Relaxed structures: MgBr2 on In2Se3-oct

In the stack, the two sheets are strained by up to about 3% to share a cell.

The stack (Br26In24Mg13Se36), relaxed in r2SCAN+rVV10:
99
Lattice="13.8785 0 0 6.9393 12.0191 0 0 0 27.372" pbc="T T F"
Se 0 0.001 6.988
Se 6.939 0 6.986
Se 3.468 2.003 6.987
Se 10.409 2.003 6.987
Se 6.939 4.006 6.986
Se 13.878 4.006 6.987
Se 10.409 6.009 6.985
Se 17.347 6.01 6.986
Se 6.939 8.014 6.987
Se 13.878 8.013 6.986
Se 10.409 10.017 6.986
Se 17.348 10.016 6.987
In 2.313 0 8.242
In 9.251 0 8.242
In 5.782 2.003 8.241
In 12.722 2.004 8.242
In 2.313 4.007 8.241
In 9.252 4.007 8.241
In 5.782 6.01 8.24
In 12.722 6.01 8.241
In 9.253 8.012 8.241
In 16.191 8.013 8.241
In 5.782 10.016 8.241
In 12.722 10.016 8.241
Se 5.782 2.002 10.748
Se 9.253 4.006 10.748
Se 5.782 6.011 10.747
Se 9.253 8.014 10.749
Se 16.19 8.014 10.75
Se 2.313 0.001 10.751
Se 9.252 -0.001 10.751
Se 12.722 2.003 10.752
Se 16.19 4.007 10.75
Se 12.722 6.01 10.75
Se 5.783 10.017 10.751
Se 12.722 10.016 10.75
In 4.625 0.001 12.438
In 11.567 -0.001 12.438
In 8.095 1.999 12.434
In 15.032 2.005 12.438
In 4.622 4.007 12.431
In 11.566 4.003 12.436
In 8.098 6.01 12.43
In 15.031 6.011 12.437
In 11.567 8.014 12.437
In 18.505 8.017 12.433
In 8.099 10.02 12.436
In 15.035 10.016 12.439
Se 6.934 4.005 13.749
Se 0.003 0.002 13.77
Se 6.932 -0.001 13.766
Se 3.463 2.008 13.763
Se 10.405 1.997 13.764
Se 13.876 4.008 13.769
Se 10.412 6.002 13.759
Se 17.348 6.019 13.757
Se 6.947 8.014 13.754
Se 13.88 8.014 13.77
Se 10.411 10.014 13.767
Se 17.351 10.02 13.767
Br 8.323 0.486 17.356
Br 4.59 1.396 17.371
Br 14.726 2.325 17.357
Br 10.988 3.266 17.358
Br 7.256 4.182 17.391
Br 3.514 5.087 17.375
Br 13.653 6.026 17.362
Br 9.909 6.964 17.373
Br 6.17 7.868 17.383
Br 16.32 8.789 17.358
Br 12.585 9.725 17.354
Br 8.843 10.65 17.363
Br 18.992 11.569 17.357
Mg 10.456 1.089 18.833
Mg 13.115 3.855 18.839
Mg 14.734 10.348 18.838
Mg 0.317 0.179 18.86
Mg 6.713 2.024 18.864
Mg 2.984 2.945 18.86
Mg 9.394 4.801 18.866
Mg 5.641 5.709 18.865
Mg 15.798 6.637 18.861
Mg 12.052 7.568 18.858
Mg 8.319 8.492 18.866
Mg 18.456 9.403 18.861
Mg 10.982 11.251 18.86
Br 2.448 0.787 20.362
Br 12.585 1.711 20.356
Br 8.858 2.632 20.358
Br 5.113 3.558 20.371
Br 15.252 4.482 20.359
Br 11.522 5.413 20.362
Br 7.784 6.336 20.368
Br 17.922 7.255 20.37
Br 14.189 8.186 20.355
Br 10.454 9.108 20.366
Br 6.715 10.036 20.361
Br 16.858 10.955 20.355
Br 13.123 11.878 20.358
